Relaxed crystal structures

NaSi (C2/c), relaxed in r2SCAN:
{"group": "C2/c", "cell": {"a": 12.063, "b": 6.347, "c": 11.049, "beta": 117.8}, "sites": [["Na", "8f", 0.3565, 0.6678, 0.3548], ["Na", "8f", 0.6368, 0.9098, 0.4579], ["Si", "8f", 0.4337, 0.1902, 0.3072], ["Si", "8f", 0.5937, 0.4508, 0.3587]]}

Ag2Si3O7 (Cmc21), relaxed in r2SCAN:
{"group": "Cmc2_1", "cell": {"a": 20.962, "b": 6.665, "c": 4.923}, "sites": [["Ag", "8b", 0.2136, 0.8813, 0.93], ["Si", "4a", 0, 0.1333, -0.0277], ["Si", "8b", 0.1311, 0.364, 0.9635], ["O", "4a", 0, 0.068, 0.2883], ["O", "8b", 0.0623, 0.2641, 0.9047], ["O", "8b", 0.1355, 0.4301, 0.2833], ["O", "8b", 0.1891, 0.2156, 0.8976]]}

AlSi23C23N (P3m1), relaxed in r2SCAN:
{"group": "P3m1", "cell": {"a": 6.16, "c": 15.095}, "sites": [["Al", "1a", 0, 0, -0.0025], ["Si", "3d", 0.4983, 0.5017, -0.0036], ["N", "1a", 0, 0, 0.131], ["C", "3d", 0.5004, 0.4996, 0.1241], ["Si", "1c", "2/3", "1/3", 0.1657], ["Si", "3d", 0.168, 0.832, 0.1666], ["C", "1c", "2/3", "1/3", 0.2908], ["C", "3d", 0.1662, 0.8338, 0.2905], ["Si", "1b", "1/3", "2/3", 0.3326], ["Si", "3d", 0.833, 0.167, 0.3329], ["C", "1b", "1/3", "2/3", 0.457], ["C", "3d", 0.8334, 0.1666, 0.4572], ["Si", "1a", 0, 0, 0.4997], ["Si", "3d", 0.5001, 0.4999, 0.4996], ["C", "1a", 0, 0, 0.6246], ["C", "3d", 0.5001, 0.4999, 0.6243], ["Si", "1b", "1/3", "2/3", 0.6661], ["Si", "3d", 0.8333, 0.1667, 0.6666], ["C", "1b", "1/3", "2/3", 0.7897], ["C", "3d", 0.8334, 0.1666, 0.7912], ["Si", "1c", "2/3", "1/3", 0.8325], ["Si", "3d", 0.1674, 0.8326, 0.8333], ["C", "1c", "2/3", "1/3", 0.9576], ["C", "3d", 0.1714, 0.8286, 0.957]]}

AlSi23C23N (Cm), relaxed in r2SCAN:
{"group": "Cm", "cell": {"a": 10.665, "b": 6.158, "c": 15.103, "beta": 90.01}, "sites": [["Al", "2a", -0.0007, 0, 0.0006], ["Si", "2a", 0.4973, 0, -0.0008], ["Si", "4b", 0.2526, 0.2502, -0.0007], ["C", "2a", 0.0007, 0, 0.1304], ["C", "2a", 0.4994, 0, 0.1249], ["C", "4b", 0.2494, 0.248, 0.124], ["Si", "2a", 0.1656, 0, 0.1679], ["Si", "2a", 0.6659, 0, 0.1654], ["Si", "4b", 0.4172, 0.2507, 0.167], ["C", "2a", 0.1676, 0, 0.2928], ["C", "2a", 0.6667, 0, 0.2909], ["C", "4b", 0.416, 0.2489, 0.2923], ["Si", "2a", 0.3334, 0, 0.3342], ["Si", "2a", 0.8333, 0, 0.333], ["Si", "4b", 0.5831, 0.2499, 0.333], ["C", "2a", 0.3334, 0, 0.4592], ["C", "2a", 0.8332, 0, 0.4582], ["C", "4b", 0.5833, 0.2497, 0.4583], ["Si", "2a", 0, 0, 0.4998], ["Si", "2a", 0.5002, 0, 0.5004], ["Si", "4b", 0.2499, 0.2502, 0.5], ["C", "2a", 0, 0, 0.6256], ["C", "2a", 0.5003, 0, 0.6264], ["C", "4b", 0.2498, 0.2503, 0.6253], ["Si", "2a", 0.3329, 0, 0.6661], ["Si", "2a", 0.8332, 0, 0.6666], ["Si", "4b", 0.5837, 0.2507, 0.6671], ["C", "2a", 0.3329, 0, 0.7904], ["C", "2a", 0.8333, 0, 0.7914], ["C", "4b", 0.5837, 0.2512, 0.7931], ["Si", "2a", 0.1682, 0, 0.8326], ["Si", "2a", 0.6672, 0, 0.8332], ["Si", "4b", 0.4158, 0.2493, 0.8334], ["N", "2a", 0.1727, 0, 0.9557], ["C", "2a", 0.6659, 0, 0.9579], ["C", "4b", 0.4137, 0.2414, 0.9559]]}

AlSi23C23N (Pm), relaxed in r2SCAN:
{"group": "Pm", "cell": {"a": 5.33, "b": 9.235, "c": 10.077, "beta": 90}, "sites": [["Al", "1a", -0.0006, 0, -0.0039], ["Si", "2c", 0.0018, 0.3337, -0.0026], ["Si", "1b", 0.5005, 0.5, -0.0021], ["Si", "2c", 0.4979, 0.1668, -0.0037], ["N", "1a", -0.0003, 0, 0.1961], ["C", "2c", 0.0004, 0.3309, 0.1865], ["C", "1b", 0.5001, 0.5, 0.1862], ["C", "2c", 0.4993, 0.1643, 0.1863], ["Si", "1a", 0.3332, 0, 0.2514], ["Si", "2c", 0.3344, 0.3333, 0.2495], ["Si", "1b", 0.8331, 0.5, 0.2494], ["Si", "2c", 0.8319, 0.1666, 0.2513], ["C", "1a", 0.3316, 0, 0.4375], ["C", "2c", 0.3336, 0.3334, 0.4371], ["C", "1b", 0.8333, 0.5, 0.437], ["C", "2c", 0.8336, 0.166, 0.4374], ["Si", "1a", -0.0004, 0, 0.5022], ["Si", "2c", 0.0004, 0.3337, 0.4997], ["Si", "1b", 0.5001, 0.5, 0.4999], ["Si", "2c", 0.4994, 0.167, 0.5002], ["C", "1a", 0, 0, 0.6886], ["C", "2c", -0.0003, 0.3335, 0.6861], ["C", "1b", 0.4998, 0.5, 0.6868], ["C", "2c", 0.5001, 0.1669, 0.686], ["Si", "1a", 0.6643, 0, 0.7509], ["Si", "2c", 0.6669, 0.3333, 0.7496], ["Si", "1b", 0.1662, 0.5, 0.7498], ["Si", "2c", 0.1674, 0.1678, 0.7511], ["C", "1a", 0.6513, 0, 0.9359], ["C", "2c", 0.6688, 0.3339, 0.9376], ["C", "1b", 0.1669, 0.5, 0.9379], ["C", "2c", 0.1717, 0.1746, 0.9362]]}

AlSi29C29N (Cm), relaxed in r2SCAN:
{"group": "Cm", "cell": {"a": 5.327, "b": 15.379, "c": 15.137, "beta": 90.01}, "sites": [["Al", "2a", 0.0005, 0, -0.0031], ["Si", "4b", -0.002, 0.2007, -0.0021], ["Si", "4b", 0.0019, 0.4001, -0.0027], ["N", "2a", -0.0002, 0, 0.131], ["C", "4b", 0.0007, 0.1985, 0.1247], ["C", "4b", -0.0004, 0.4011, 0.1246], ["Si", "2a", 0.3334, 0, 0.167], ["Si", "4b", 0.3345, 0.2004, 0.1662], ["Si", "4b", 0.3322, 0.4, 0.167], ["C", "2a", 0.3318, 0, 0.2913], ["C", "4b", 0.3338, 0.2001, 0.2914], ["C", "4b", 0.3336, 0.4004, 0.2913], ["Si", "2a", -0.0003, 0, 0.334], ["Si", "4b", 0.0005, 0.2, 0.3332], ["Si", "4b", -0.0004, 0.3999, 0.3333], ["C", "2a", 0, 0, 0.4584], ["C", "4b", -0.0001, 0.1999, 0.4581], ["C", "4b", 0.0001, 0.4001, 0.4581], ["Si", "2a", 0.3333, 0, 0.5003], ["Si", "4b", 0.3333, 0.2, 0.4999], ["Si", "4b", 0.3334, 0.4, 0.5003], ["C", "2a", 0.3331, 0, 0.625], ["C", "4b", 0.3333, 0.2, 0.6247], ["C", "4b", 0.3334, 0.4, 0.6251], ["Si", "2a", 0, 0, 0.6675], ["Si", "4b", 0.0001, 0.2001, 0.6667], ["Si", "4b", -0.0001, 0.4, 0.6667], ["C", "2a", -0.0001, 0, 0.7928], ["C", "4b", 0.0003, 0.2002, 0.7914], ["C", "4b", -0.0002, 0.3999, 0.7912], ["Si", "2a", 0.3355, 0, 0.834], ["Si", "4b", 0.3331, 0.1998, 0.8332], ["Si", "4b", 0.3325, 0.3993, 0.8341], ["C", "2a", 0.3488, 0, 0.9576], ["C", "4b", 0.3309, 0.1993, 0.9587], ["C", "4b", 0.328, 0.395, 0.9578]]}

AlSi29C29N (P31m), relaxed in r2SCAN:
{"group": "P31m", "cell": {"a": 5.329, "c": 25.226}, "sites": [["Al", "1a", 0, 0, -0.003], ["Si", "2b", "1/3", "2/3", -0.0025], ["N", "1a", 0, 0, 0.0788], ["C", "2b", "1/3", "2/3", 0.0748], ["Si", "3c", 0.3334, 0, 0.0999], ["C", "3c", 0.3321, 0, 0.1748], ["Si", "1a", 0, 0, 0.2003], ["Si", "2b", "1/3", "2/3", 0.1998], ["C", "1a", 0, 0, 0.275], ["C", "2b", "1/3", "2/3", 0.2748], ["Si", "3c", 0.3335, 0, 0.3], ["C", "3c", 0.3334, 0, 0.3749], ["Si", "1a", 0, 0, 0.4001], ["Si", "2b", "1/3", "2/3", 0.4001], ["C", "1a", 0, 0, 0.475], ["C", "2b", "1/3", "2/3", 0.475], ["Si", "3c", 0.3333, 0, 0.5001], ["C", "3c", 0.3334, 0, 0.575], ["Si", "1a", 0, 0, 0.6002], ["Si", "2b", "1/3", "2/3", 0.6002], ["C", "1a", 0, 0, 0.675], ["C", "2b", "1/3", "2/3", 0.6751], ["Si", "3c", 0.3331, 0, 0.7002], ["C", "3c", 0.333, 0, 0.7751], ["Si", "1a", 0, 0, 0.8006], ["Si", "2b", "1/3", "2/3", 0.8001], ["C", "1a", 0, 0, 0.8759], ["C", "2b", "1/3", "2/3", 0.8748], ["Si", "3c", 0.3357, 0, 0.9004], ["C", "3c", 0.3484, 0, 0.9749]]}

AlSi29C29N (Cm), relaxed in r2SCAN:
{"group": "Cm", "cell": {"a": 5.33, "b": 9.223, "c": 25.219, "beta": 90.03}, "sites": [["Al", "2a", -0.0009, 0, -0.0004], ["Si", "4b", -0.0004, 0.3318, -0.0006], ["C", "2a", 0.0012, 0, 0.0775], ["C", "4b", -0.0025, 0.3347, 0.0742], ["Si", "2a", 0.3305, 0, 0.1005], ["Si", "4b", 0.333, 0.3342, 0.0997], ["C", "2a", 0.3342, 0, 0.1756], ["C", "4b", 0.3314, 0.3324, 0.1751], ["Si", "2a", -0.0011, 0, 0.1996], ["Si", "4b", -0.0007, 0.3332, 0.2001], ["C", "2a", -0.0008, 0, 0.2751], ["C", "4b", -0.0005, 0.3332, 0.2754], ["Si", "2a", 0.3325, 0, 0.2999], ["Si", "4b", 0.3328, 0.3334, 0.3], ["C", "2a", 0.3327, 0, 0.3753], ["C", "4b", 0.3329, 0.3334, 0.3753], ["Si", "2a", -0.0003, 0, 0.4], ["Si", "4b", -0.0003, 0.3333, 0.3999], ["C", "2a", 0, 0, 0.4753], ["C", "4b", 0, 0.3333, 0.4753], ["Si", "2a", 0.3333, 0, 0.5], ["Si", "4b", 0.3333, 0.3333, 0.5], ["C", "2a", 0.3335, 0, 0.5753], ["C", "4b", 0.3334, 0.3333, 0.5753], ["Si", "2a", 0.0002, 0, 0.5999], ["Si", "4b", 0.0003, 0.3333, 0.6], ["C", "2a", 0.0004, 0, 0.6752], ["C", "4b", 0.0006, 0.3333, 0.6754], ["Si", "2a", 0.3335, 0, 0.6999], ["Si", "4b", 0.3341, 0.3335, 0.7001], ["C", "2a", 0.3335, 0, 0.7751], ["C", "4b", 0.3343, 0.3336, 0.7755], ["Si", "2a", 0.0016, 0, 0.8005], ["Si", "4b", 0.0004, 0.3338, 0.7998], ["C", "2a", 0.0022, 0, 0.8765], ["C", "4b", 0.0001, 0.3341, 0.8748], ["Si", "2a", 0.3373, 0, 0.8996], ["Si", "4b", 0.3322, 0.3316, 0.9002], ["N", "2a", 0.3505, 0, 0.9733], ["C", "4b", 0.3227, 0.3248, 0.9737]]}

AlSi29C29N (Cm), relaxed in r2SCAN:
{"group": "Cm", "cell": {"a": 26.633, "b": 3.075, "c": 15.134, "beta": 89.96}, "sites": [["Al", "2a", -0.0004, 0, -0.0012], ["Si", "2a", 0.2004, 0, 0.0001], ["Si", "2a", 0.3996, 0, -0.0009], ["Si", "2a", 0.6005, 0, -0.0006], ["Si", "2a", 0.8001, 0, 0.0002], ["C", "2a", -0.0006, 0, 0.1288], ["C", "2a", 0.2002, 0, 0.1254], ["C", "2a", 0.4007, 0, 0.1238], ["C", "2a", 0.6, 0, 0.1252], ["C", "2a", 0.8003, 0, 0.1252], ["Si", "2a", 0.0663, 0, 0.1665], ["Si", "2a", 0.2667, 0, 0.1667], ["Si", "2a", 0.4672, 0, 0.1682], ["Si", "2a", 0.6665, 0, 0.1665], ["Si", "2a", 0.8671, 0, 0.166], ["C", "2a", 0.0667, 0, 0.2925], ["C", "2a", 0.2668, 0, 0.2919], ["C", "2a", 0.4665, 0, 0.2936], ["C", "2a", 0.6667, 0, 0.292], ["C", "2a", 0.8669, 0, 0.2916], ["Si", "2a", 0, 0, 0.3339], ["Si", "2a", 0.1999, 0, 0.3331], ["Si", "2a", 0.4001, 0, 0.3338], ["Si", "2a", 0.5999, 0, 0.3335], ["Si", "2a", 0.8001, 0, 0.333], ["C", "2a", 0, 0, 0.4596], ["C", "2a", 0.2, 0, 0.4585], ["C", "2a", 0.3999, 0, 0.4593], ["C", "2a", 0.6, 0, 0.4592], ["C", "2a", 0.8, 0, 0.4585], ["Si", "2a", 0.0666, 0, 0.5005], ["Si", "2a", 0.2666, 0, 0.4997], ["Si", "2a", 0.4667, 0, 0.5006], ["Si", "2a", 0.6666, 0, 0.4999], ["Si", "2a", 0.8666, 0, 0.5001], ["C", "2a", 0.0665, 0, 0.6261], ["C", "2a", 0.2666, 0, 0.6251], ["C", "2a", 0.4666, 0, 0.6266], ["C", "2a", 0.6667, 0, 0.6251], ["C", "2a", 0.8665, 0, 0.6256], ["Si", "2a", -0.0001, 0, 0.6678], ["Si", "2a", 0.1999, 0, 0.6666], ["Si", "2a", 0.3998, 0, 0.6665], ["Si", "2a", 0.6001, 0, 0.6668], ["Si", "2a", 0.7998, 0, 0.6664], ["C", "2a", -0.0003, 0, 0.795], ["C", "2a", 0.2, 0, 0.7918], ["C", "2a", 0.3996, 0, 0.7921], ["C", "2a", 0.6001, 0, 0.7913], ["C", "2a", 0.7998, 0, 0.7918], ["Si", "2a", 0.0676, 0, 0.8343], ["Si", "2a", 0.2665, 0, 0.8333], ["Si", "2a", 0.4657, 0, 0.8333], ["Si", "2a", 0.6667, 0, 0.8337], ["Si", "2a", 0.8661, 0, 0.8328], ["C", "2a", 0.069, 0, 0.9568], ["C", "2a", 0.2673, 0, 0.9586], ["N", "2a", 0.4627, 0, 0.9538], ["C", "2a", 0.6677, 0, 0.9587], ["C", "2a", 0.8672, 0, 0.958]]}
